Relaxed structures from a DFT study of atomic Cl adsorbed on Si-terminated C54-TiSi2(111) precovered with 13.2 Si per nm²

They can include metastable forms and reference structures, such as a clean host or a free molecule. Learned potentials proposed many of the starting structures, and made any amorphous part.

A slab (ClSi66Ti24), relaxed in rev-vdW-DF2 with the first 30 atoms held:
91
Lattice="11.8869 0 0 -3.2621 11.4608 0 0 0 25" pbc="T T F"
Si 0.07 2.651 6
Si 6.014 2.651 6
Si 2.945 6.471 6
Si 8.889 6.471 6
Si -0.123 10.292 6
Si 5.82 10.292 6
Si 3.042 1.896 6.934
Si 8.986 1.896 6.934
Si -0.026 5.716 6.934
Si 5.917 5.716 6.934
Si 2.849 9.536 6.934
Si 8.792 9.536 6.934
Ti 5.072 0.384 7.256
Ti 11.016 0.384 7.256
Ti 2.004 4.204 7.256
Ti 7.947 4.204 7.256
Ti -1.065 8.024 7.256
Ti 4.879 8.024 7.256
Ti -0.968 3.448 8.19
Ti 4.975 3.448 8.19
Ti 1.907 7.269 8.19
Ti 7.85 7.269 8.19
Ti -1.162 11.089 8.19
Ti 4.782 11.089 8.19
Si 1.062 1.936 8.512
Si 7.005 1.936 8.512
Si 3.937 5.757 8.512
Si 9.88 5.757 8.512
Si 0.868 9.577 8.512
Si 6.812 9.577 8.512
Si 4.001 1.193 9.447
Si 9.941 1.192 9.415
Si 0.946 5.013 9.413
Si 6.878 5.021 9.42
Si -2.131 8.848 9.433
Si 3.811 8.833 9.431
Si 8.826 3.451 9.646
Si 2.923 3.446 9.728
Si -0.171 7.264 9.674
Si 5.781 7.268 9.703
Si 2.715 11.068 9.717
Si 8.649 11.101 9.708
Si 0.011 2.665 10.633
Si 2.851 6.467 10.641
Si 8.811 6.512 10.647
Si 5.916 2.66 10.656
Si -0.207 10.32 10.668
Si 5.701 10.279 10.68
Ti 7.944 1.122 10.989
Ti -1.061 4.948 10.957
Ti 4.893 4.963 11.012
Ti 1.822 8.764 11.023
Ti 7.759 8.818 11.036
Ti 2.022 1.171 11.08
Si 9.838 2.711 11.936
Ti 7.871 4.26 11.889
Ti -1.15 8.061 11.918
Ti 4.964 0.415 11.956
Ti 10.884 0.421 11.964
Ti 1.86 4.198 11.962
Ti 4.749 8.022 11.961
Si 0.823 6.506 12.09
Si 6.773 6.564 12.146
Si -2.196 10.417 12.13
Si 3.934 2.793 12.236
Si 3.703 10.335 12.227
Si 6.982 2 13.118
Si 9.845 5.828 13.085
Si 3.864 5.792 13.172
Si 0.934 9.657 13.242
Si 0.948 1.999 13.258
Si 6.874 9.74 13.292
Si 5.904 4.192 13.438
Si 8.663 7.963 13.363
Si 2.912 0.358 13.506
Si 8.778 0.483 13.542
Si -0.3 4.291 13.506
Si 2.658 8.061 13.606
Si -1.276 9.49 14.199
Si 10.322 2.244 14.258
Si 1.51 5.798 14.336
Si 4.963 1.85 14.37
Si 7.787 5.857 14.366
Si 2.849 3.78 14.495
Si 5.555 7.166 14.463
Si 4.689 9.506 14.452
Si 8.462 10.117 15.086
Si 0.051 1.002 15.367
Si 4.842 4.928 15.415
Si 2.34 1.615 15.512
Cl 8.012 9.22 16.927

A slab (ClSi66Ti24), relaxed in rev-vdW-DF2 with the first 30 atoms held:
91
Lattice="11.8869 0 0 -3.2621 11.4608 0 0 0 25" pbc="T T F"
Si 0.07 2.651 6
Si 6.014 2.651 6
Si 2.945 6.471 6
Si 8.889 6.471 6
Si -0.123 10.292 6
Si 5.82 10.292 6
Si 3.042 1.896 6.934
Si 8.986 1.896 6.934
Si -0.026 5.716 6.934
Si 5.917 5.716 6.934
Si 2.849 9.536 6.934
Si 8.792 9.536 6.934
Ti 5.072 0.384 7.256
Ti 11.016 0.384 7.256
Ti 2.004 4.204 7.256
Ti 7.947 4.204 7.256
Ti -1.065 8.024 7.256
Ti 4.879 8.024 7.256
Ti -0.968 3.448 8.19
Ti 4.975 3.448 8.19
Ti 1.907 7.269 8.19
Ti 7.85 7.269 8.19
Ti -1.162 11.089 8.19
Ti 4.782 11.089 8.19
Si 1.062 1.936 8.512
Si 7.005 1.936 8.512
Si 3.937 5.757 8.512
Si 9.88 5.757 8.512
Si 0.868 9.577 8.512
Si 6.812 9.577 8.512
Si 4.013 1.19 9.427
Si 9.951 1.19 9.411
Si 0.948 5.017 9.418
Si 6.877 5.023 9.429
Si 3.822 8.825 9.432
Si -2.145 8.836 9.451
Si 2.917 3.446 9.712
Si 8.839 3.438 9.656
Si -0.177 7.261 9.679
Si 5.808 7.277 9.749
Si 2.715 11.066 9.692
Si 8.666 11.089 9.713
Si -0.02 2.66 10.634
Si 5.893 2.659 10.639
Si 2.851 6.467 10.649
Si -0.217 10.316 10.65
Si 8.781 6.495 10.678
Si 5.729 10.271 10.709
Ti 7.941 1.123 10.954
Ti 2.034 1.178 11.021
Ti -1.068 4.952 10.951
Ti 4.9 4.977 11.046
Ti 1.811 8.767 10.995
Ti 7.794 8.829 11.148
Ti 4.966 0.386 11.909
Ti 10.895 0.447 11.915
Ti 1.853 4.194 11.937
Ti 7.818 4.23 11.889
Ti -1.177 8.092 11.905
Ti 4.746 7.999 12.001
Si 9.823 2.733 12.055
Si 0.801 6.515 12.1
Si 3.923 2.772 12.212
Si 3.7 10.31 12.211
Si -2.18 10.49 12.203
Si 6.812 6.575 12.279
Si 6.878 1.921 13.063
Si 9.925 5.899 13.106
Si 0.98 1.977 13.21
Si 3.808 5.779 13.205
Si 0.803 9.612 13.178
Si -0.299 4.244 13.436
Si 6.896 9.892 13.392
Si 2.987 0.403 13.46
Si 8.799 0.623 13.462
Si 5.81 4.135 13.487
Si 2.568 8.057 13.512
Si 8.798 8.195 13.597
Si 10.533 2.1 14.333
Si 7.995 5.156 14.275
Si 1.497 5.756 14.335
Si 4.915 1.842 14.386
Si -1.25 9.649 14.422
Si 4.631 9.641 14.418
Si 2.797 3.695 14.539
Si 11.804 0.045 14.58
Si 5.368 7.342 14.552
Si 7.569 7.193 15.296
Si 2.018 1.359 15.429
Si 4.735 5.027 15.433
Cl 8.08 7.515 17.277

A slab (Si66Ti24), relaxed in rev-vdW-DF2 with the first 30 atoms held:
90
Lattice="11.8869 0 0 -3.2621 11.4608 0 0 0 25" pbc="T T F"
Si 0.07 2.651 6
Si 6.014 2.651 6
Si 2.945 6.471 6
Si 8.889 6.471 6
Si -0.123 10.292 6
Si 5.82 10.292 6
Si 3.042 1.896 6.934
Si 8.986 1.896 6.934
Si -0.026 5.716 6.934
Si 5.917 5.716 6.934
Si 2.849 9.536 6.934
Si 8.792 9.536 6.934
Ti 5.072 0.384 7.256
Ti 11.016 0.384 7.256
Ti 2.004 4.204 7.256
Ti 7.947 4.204 7.256
Ti -1.065 8.024 7.256
Ti 4.879 8.024 7.256
Ti -0.968 3.448 8.19
Ti 4.975 3.448 8.19
Ti 1.907 7.269 8.19
Ti 7.85 7.269 8.19
Ti -1.162 11.089 8.19
Ti 4.782 11.089 8.19
Si 1.062 1.936 8.512
Si 7.005 1.936 8.512
Si 3.937 5.757 8.512
Si 9.88 5.757 8.512
Si 0.868 9.577 8.512
Si 6.812 9.577 8.512
Si 4.016 1.19 9.429
Si 9.949 1.186 9.418
Si 0.93 5.016 9.423
Si 6.887 5.014 9.429
Si -2.131 8.845 9.431
Si 3.815 8.825 9.433
Si 2.911 3.442 9.709
Si 8.843 3.437 9.679
Si -0.17 7.27 9.69
Si 5.782 7.261 9.707
Si 2.719 11.062 9.706
Si 8.66 11.092 9.709
Si -0.036 2.654 10.638
Si 2.833 6.457 10.648
Si 5.921 2.665 10.651
Si 8.803 6.505 10.651
Si -0.198 10.318 10.658
Si 5.713 10.264 10.682
Ti 7.941 1.117 10.968
Ti 2.031 1.173 11.018
Ti -1.078 4.955 10.995
Ti 4.886 4.962 11.009
Ti 1.822 8.766 11.025
Ti 7.785 8.813 11.046
Ti 4.983 0.408 11.925
Ti 1.856 4.216 11.936
Ti 7.857 4.264 11.905
Ti -1.175 8.08 11.921
Ti 10.898 0.413 11.958
Ti 4.732 7.996 11.96
Si 9.815 2.696 12.102
Si 0.805 6.52 12.139
Si 6.794 6.592 12.15
Si -2.185 10.465 12.146
Si 3.915 2.769 12.2
Si 3.715 10.326 12.228
Si 6.934 1.988 13.093
Si 0.991 2.049 13.185
Si 3.856 5.75 13.195
Si 9.832 5.87 13.152
Si 0.969 9.67 13.247
Si 6.775 9.727 13.184
Si 5.879 4.172 13.441
Si 2.97 0.385 13.482
Si 8.755 0.547 13.501
Si -0.296 4.287 13.51
Si 8.648 8.077 13.527
Si 2.648 8.031 13.578
Si -1.215 9.521 14.223
Si 7.739 5.735 14.345
Si 4.91 1.858 14.379
Si 10.536 2.021 14.369
Si 1.561 5.752 14.35
Si 11.871 0.002 14.474
Si 2.816 3.634 14.502
Si 5.577 7.138 14.469
Si 4.734 9.485 14.472
Si 1.951 1.364 15.397
Si 4.798 4.892 15.429
Si 8.735 9.319 15.663
